Relaxed structures: Fm-3m Pt(100) on Pm-3n Mo3Ga(100)

13 cells of Pt(100) on 4 of Mo3Ga(100), with [05-1] along [010]; the film is strained by −1.6% and −1.6% in the plane and +2.6% along its normal. The learned potential PET-MAD placed the film on the substrate, for up to three pairs of terminations. DFT then relaxed up to 6 Å on each side of the interface, with the rest of the substrate held and the rest of the film rigid, and the same atoms of each slab alone.

The interface (Ga20Mo60Pt78), relaxed in r2SCAN+rVV10:
158
Lattice="9.8703 0 0 0 9.8703 0 0 0 35.84" pbc="T T F"
Ga 2.462 2.466 6.619
Ga 7.397 2.466 6.619
Ga 2.462 7.401 6.619
Ga 7.397 7.401 6.619
Mo 3.706 0 6.97
Mo 8.641 0 6.97
Mo 1.228 4.93 6.969
Mo 3.706 4.935 6.97
Mo 6.163 4.93 6.969
Mo 8.641 4.935 6.97
Mo 1.228 9.865 6.969
Mo 6.163 9.865 6.969
Mo 4.932 2.465 7.829
Mo 9.868 2.465 7.829
Mo 4.932 7.4 7.829
Mo 9.868 7.4 7.829
Mo 2.467 1.244 9.164
Mo 7.402 1.244 9.164
Mo 2.468 3.691 9.163
Mo 7.403 3.691 9.163
Mo 2.467 6.18 9.164
Mo 7.402 6.18 9.164
Mo 2.468 8.626 9.163
Mo 7.403 8.626 9.163
Ga 0.001 -0.001 9.262
Ga 4.936 -0.001 9.262
Ga 0.001 4.935 9.262
Ga 4.936 4.935 9.262
Mo -0.001 2.467 10.376
Mo 4.935 2.467 10.376
Mo -0.001 7.403 10.376
Mo 4.935 7.403 10.376
Mo 1.234 0 11.625
Mo 3.701 0 11.625
Mo 6.169 0 11.625
Mo 8.636 0 11.625
Ga 2.468 2.468 11.625
Ga 7.403 2.468 11.625
Mo 1.234 4.935 11.625
Mo 3.701 4.935 11.625
Mo 6.169 4.935 11.625
Mo 8.636 4.935 11.625
Ga 2.468 7.403 11.625
Ga 7.403 7.403 11.625
Mo 4.928 2.459 12.891
Mo 9.865 2.46 12.885
Mo 4.935 7.416 12.891
Mo 9.864 7.397 12.857
Ga 4.93 0.001 14.117
Ga 9.868 0.009 14.072
Mo 2.464 1.227 14.089
Mo 7.39 1.236 14.076
Mo 2.469 3.695 14.081
Mo 7.396 3.706 14.078
Ga 0.001 4.91 14.077
Ga 4.933 4.942 14.069
Mo 2.471 6.161 14.071
Mo 7.401 6.175 14.083
Mo 2.471 8.637 14.078
Mo 7.391 8.649 14.078
Mo 0.009 7.397 15.282
Mo 4.929 2.477 15.391
Mo 9.841 2.452 15.418
Mo 4.947 7.418 15.423
Mo 8.616 0.005 16.476
Ga 2.443 2.449 16.47
Ga 7.377 2.473 16.468
Mo 1.247 4.914 16.492
Mo 3.708 4.937 16.487
Mo 8.634 4.939 16.481
Mo 6.157 4.963 16.469
Ga 2.499 7.39 16.453
Ga 7.407 7.478 16.478
Mo 1.21 9.836 16.51
Mo 3.687 0.011 16.556
Mo 6.147 0.009 16.576
Mo 0.071 7.287 17.727
Mo 9.769 2.372 18.022
Mo 4.943 2.498 17.976
Mo 4.929 7.498 18.013
Pt 7.375 6.239 18.58
Pt 2.222 1.236 18.736
Pt 7.425 1.16 18.695
Pt 2.595 3.686 18.663
Pt 7.355 3.707 18.678
Pt 2.414 6.159 18.731
Pt 2.445 8.629 18.714
Pt 0.021 4.804 18.927
Pt 9.745 9.678 18.925
Pt 4.935 5.025 18.963
Pt 4.785 0.113 19.067
Pt 7.016 8.607 19.468
Pt 9.361 7.26 20.095
Pt 4.266 2.352 20.609
Pt 0.555 1.563 20.911
Pt 8.14 2.874 21.11
Pt 2.868 0.085 21.176
Pt 6.421 0.803 21.224
Pt 3.699 5.868 21.176
Pt 1.712 7.55 21.189
Pt 4.992 8.219 21.186
Pt 2.014 3.755 21.262
Pt 5.895 4.32 21.284
Pt 7.196 6.645 21.38
Pt 8.786 9.343 21.448
Pt 9.588 5.11 21.5
Pt 2.42 1.822 23.19
Pt 6.179 2.545 23.247
Pt 3.94 4.035 23.238
Pt 0.942 9.441 23.189
Pt 4.663 0.356 23.256
Pt 8.477 1.149 23.327
Pt 0.166 3.285 23.285
Pt 7.691 4.812 23.332
Pt 1.715 5.647 23.274
Pt 5.408 6.355 23.301
Pt 9.274 7.186 23.27
Pt 3.238 7.947 23.269
Pt 6.918 8.687 23.289
Pt 6.589 0.688 25.277
Pt 0.515 1.447 25.277
Pt 4.312 2.207 25.277
Pt 8.108 2.966 25.277
Pt 2.034 3.725 25.277
Pt 5.83 4.484 25.277
Pt 9.626 5.244 25.277
Pt 3.552 6.003 25.277
Pt 7.349 6.762 25.277
Pt 1.275 7.521 25.277
Pt 5.071 8.281 25.277
Pt 8.867 9.04 25.277
Pt 2.793 9.799 25.277
Pt 4.691 0.308 27.286
Pt 8.487 1.067 27.286
Pt 2.413 1.827 27.286
Pt 6.209 2.586 27.286
Pt 0.135 3.345 27.286
Pt 3.931 4.104 27.286
Pt 7.728 4.864 27.286
Pt 1.654 5.623 27.286
Pt 5.45 6.382 27.286
Pt 9.246 7.141 27.286
Pt 3.172 7.901 27.286
Pt 6.968 8.66 27.286
Pt 0.894 9.419 27.286
Pt 6.588 0.688 29.246
Pt 0.514 1.448 29.246
Pt 4.311 2.207 29.246
Pt 8.107 2.966 29.246
Pt 2.033 3.725 29.246
Pt 5.829 4.485 29.246
Pt 9.625 5.244 29.246
Pt 3.551 6.003 29.246
Pt 7.348 6.762 29.246
Pt 1.274 7.522 29.246
Pt 5.07 8.281 29.246
Pt 8.866 9.04 29.246
Pt 2.792 9.799 29.246

The strained slab of Fm-3m Pt(100) alone (Pt78), relaxed in r2SCAN+rVV10:
78
Lattice="9.8703 0 0 0 9.8703 0 0 0 23.04" pbc="T T F"
Pt 4.617 0.329 6.558
Pt 8.412 1.089 6.558
Pt 2.339 1.848 6.558
Pt 6.135 2.607 6.559
Pt 0.061 3.366 6.558
Pt 3.857 4.126 6.559
Pt 7.653 4.885 6.558
Pt 1.579 5.644 6.558
Pt 5.375 6.403 6.559
Pt 9.172 7.162 6.558
Pt 3.098 7.922 6.558
Pt 6.894 8.681 6.558
Pt 0.82 9.44 6.558
Pt 6.514 0.709 8.516
Pt 0.44 1.468 8.516
Pt 4.237 2.227 8.517
Pt 8.033 2.987 8.516
Pt 1.959 3.746 8.516
Pt 5.755 4.505 8.516
Pt 9.551 5.264 8.516
Pt 3.477 6.024 8.516
Pt 7.274 6.783 8.516
Pt 1.199 7.542 8.516
Pt 4.996 8.302 8.516
Pt 8.792 9.061 8.515
Pt 2.718 9.82 8.516
Pt 4.616 0.329 10.513
Pt 8.412 1.089 10.513
Pt 2.338 1.848 10.513
Pt 6.134 2.607 10.513
Pt 0.06 3.367 10.513
Pt 3.856 4.126 10.513
Pt 7.653 4.885 10.513
Pt 1.578 5.644 10.513
Pt 5.375 6.404 10.513
Pt 9.171 7.163 10.513
Pt 3.097 7.922 10.513
Pt 6.894 8.681 10.513
Pt 0.819 9.441 10.513
Pt 6.513 0.71 12.522
Pt 0.439 1.469 12.522
Pt 4.236 2.228 12.522
Pt 8.032 2.988 12.522
Pt 1.958 3.747 12.522
Pt 5.754 4.506 12.522
Pt 9.55 5.265 12.522
Pt 3.476 6.025 12.522
Pt 7.273 6.784 12.522
Pt 1.199 7.543 12.522
Pt 4.995 8.302 12.522
Pt 8.791 9.062 12.522
Pt 2.717 9.821 12.522
Pt 4.615 0.33 14.531
Pt 8.411 1.089 14.531
Pt 2.337 1.848 14.531
Pt 6.133 2.607 14.531
Pt 0.059 3.367 14.531
Pt 3.855 4.126 14.531
Pt 7.652 4.885 14.531
Pt 1.578 5.644 14.531
Pt 5.374 6.404 14.531
Pt 9.17 7.163 14.531
Pt 3.096 7.922 14.531
Pt 6.892 8.681 14.531
Pt 0.818 9.441 14.531
Pt 6.512 0.71 16.491
Pt 0.438 1.469 16.491
Pt 4.235 2.228 16.491
Pt 8.031 2.988 16.491
Pt 1.957 3.747 16.491
Pt 5.753 4.506 16.491
Pt 9.549 5.265 16.491
Pt 3.475 6.025 16.491
Pt 7.272 6.784 16.491
Pt 1.198 7.543 16.491
Pt 4.994 8.302 16.491
Pt 8.79 9.062 16.491
Pt 2.716 9.821 16.491

The interface (Ga20Mo60Pt78), relaxed in r2SCAN+rVV10:
158
Lattice="9.8703 0 0 0 9.8703 0 0 0 36" pbc="T T F"
Mo 4.912 2.463 6.5
Mo 9.847 2.463 6.5
Mo 4.912 7.398 6.5
Mo 9.847 7.398 6.5
Ga 0.001 -0.001 7.521
Ga 4.936 -0.001 7.521
Ga 0.001 4.934 7.521
Ga 4.936 4.934 7.521
Mo 2.471 1.248 7.667
Mo 7.407 1.248 7.667
Mo 2.471 3.688 7.666
Mo 7.407 3.688 7.666
Mo 2.471 6.183 7.667
Mo 7.407 6.183 7.667
Mo 2.471 8.624 7.666
Mo 7.407 8.624 7.666
Mo 0.002 2.469 8.796
Mo 4.938 2.469 8.796
Mo 0.002 7.404 8.796
Mo 4.938 7.404 8.796
Mo 1.227 0.002 10.046
Mo 3.708 0.001 10.042
Mo 6.162 0.002 10.046
Mo 8.643 0.001 10.042
Mo 1.227 4.937 10.046
Mo 3.708 4.936 10.042
Mo 6.162 4.937 10.046
Mo 8.643 4.936 10.042
Ga 2.47 2.469 10.088
Ga 7.406 2.469 10.088
Ga 2.47 7.404 10.088
Ga 7.406 7.404 10.088
Mo 0.002 2.467 11.315
Mo 4.937 2.467 11.315
Mo 0.002 7.402 11.315
Mo 4.937 7.402 11.315
Ga 0 0 12.519
Ga 4.935 0 12.519
Mo 2.468 1.234 12.519
Mo 7.403 1.234 12.519
Mo 2.468 3.701 12.519
Mo 7.403 3.701 12.519
Ga 0 4.935 12.519
Ga 4.935 4.935 12.519
Mo 2.468 6.169 12.519
Mo 7.403 6.169 12.519
Mo 2.468 8.636 12.519
Mo 7.403 8.636 12.519
Mo 4.942 2.479 13.803
Mo 9.866 2.456 13.803
Mo 4.941 7.416 13.751
Mo 9.866 7.389 13.751
Ga 2.469 7.402 14.879
Ga 7.404 7.402 14.936
Mo 1.197 0.007 14.958
Mo 3.671 0.021 14.974
Mo 6.133 0.02 14.975
Ga 2.469 2.467 14.992
Ga 7.404 2.467 14.993
Mo 1.266 4.913 14.974
Mo 3.74 4.927 14.958
Mo 6.204 4.937 14.969
Mo 8.674 4.915 14.975
Mo 8.603 9.867 14.968
Mo 0.035 7.274 16.269
Mo 4.902 7.53 16.268
Mo 0.003 2.348 16.386
Mo 4.933 2.586 16.386
Mo 2.564 6.2 17.249
Mo 2.373 8.604 17.249
Mo 7.661 6.185 17.314
Mo 7.147 8.619 17.315
Ga 4.741 0.131 17.442
Mo 2.207 1.21 17.396
Mo 7.427 1.237 17.381
Mo 2.729 3.723 17.395
Mo 7.381 3.697 17.382
Ga 0.196 4.803 17.441
Ga 5.081 5.215 17.405
Ga 9.725 9.589 17.403
Pt 0.637 7.034 19.057
Pt 4.307 7.769 19.054
Pt 9.653 1.032 19.404
Pt 3.704 1.717 19.423
Pt 1.241 3.217 19.427
Pt 5.163 3.902 19.405
Pt 6.015 0.156 19.515
Pt 8.8 4.777 19.515
Pt 2.852 5.414 19.594
Pt 6.533 6.304 19.567
Pt 8.281 8.5 19.565
Pt 2.093 9.39 19.595
Pt 7.407 2.466 19.697
Pt 1.705 1.364 21.546
Pt 3.241 3.569 21.546
Pt 0.942 5.139 21.504
Pt 4.703 5.896 21.541
Pt 8.582 6.659 21.52
Pt 2.473 7.401 21.468
Pt 6.234 8.144 21.521
Pt 0.242 8.907 21.54
Pt 4.003 9.664 21.504
Pt 7.836 0.532 21.593
Pt 5.497 2.067 21.583
Pt 9.318 2.865 21.583
Pt 6.98 4.401 21.594
Pt 5.888 0.163 23.541
Pt 8.928 4.769 23.542
Pt 2.843 5.506 23.539
Pt 6.634 6.281 23.55
Pt 0.596 7.024 23.529
Pt 4.349 7.779 23.529
Pt 8.182 8.522 23.549
Pt 2.102 9.296 23.539
Pt 9.704 0.944 23.561
Pt 3.613 1.692 23.554
Pt 7.408 2.466 23.561
Pt 1.333 3.24 23.554
Pt 5.112 3.988 23.561
Pt 7.787 0.568 25.545
Pt 1.713 1.327 25.545
Pt 5.51 2.086 25.545
Pt 9.306 2.846 25.545
Pt 3.232 3.605 25.545
Pt 7.028 4.364 25.545
Pt 0.954 5.123 25.545
Pt 4.75 5.883 25.545
Pt 8.547 6.642 25.545
Pt 2.473 7.401 25.545
Pt 6.269 8.16 25.545
Pt 0.195 8.92 25.545
Pt 3.991 9.679 25.545
Pt 5.889 0.188 27.554
Pt 9.685 0.947 27.554
Pt 3.611 1.706 27.554
Pt 7.407 2.465 27.554
Pt 1.333 3.225 27.554
Pt 5.129 3.984 27.554
Pt 8.926 4.743 27.554
Pt 2.852 5.502 27.554
Pt 6.648 6.262 27.554
Pt 0.574 7.021 27.554
Pt 4.37 7.78 27.554
Pt 8.166 8.539 27.554
Pt 2.092 9.299 27.554
Pt 7.786 0.568 29.514
Pt 1.712 1.327 29.514
Pt 5.509 2.086 29.514
Pt 9.305 2.846 29.514
Pt 3.231 3.605 29.514
Pt 7.027 4.364 29.514
Pt 0.953 5.123 29.514
Pt 4.749 5.883 29.514
Pt 8.546 6.642 29.514
Pt 2.471 7.401 29.514
Pt 6.268 8.161 29.514
Pt 0.194 8.92 29.514
Pt 3.99 9.679 29.514
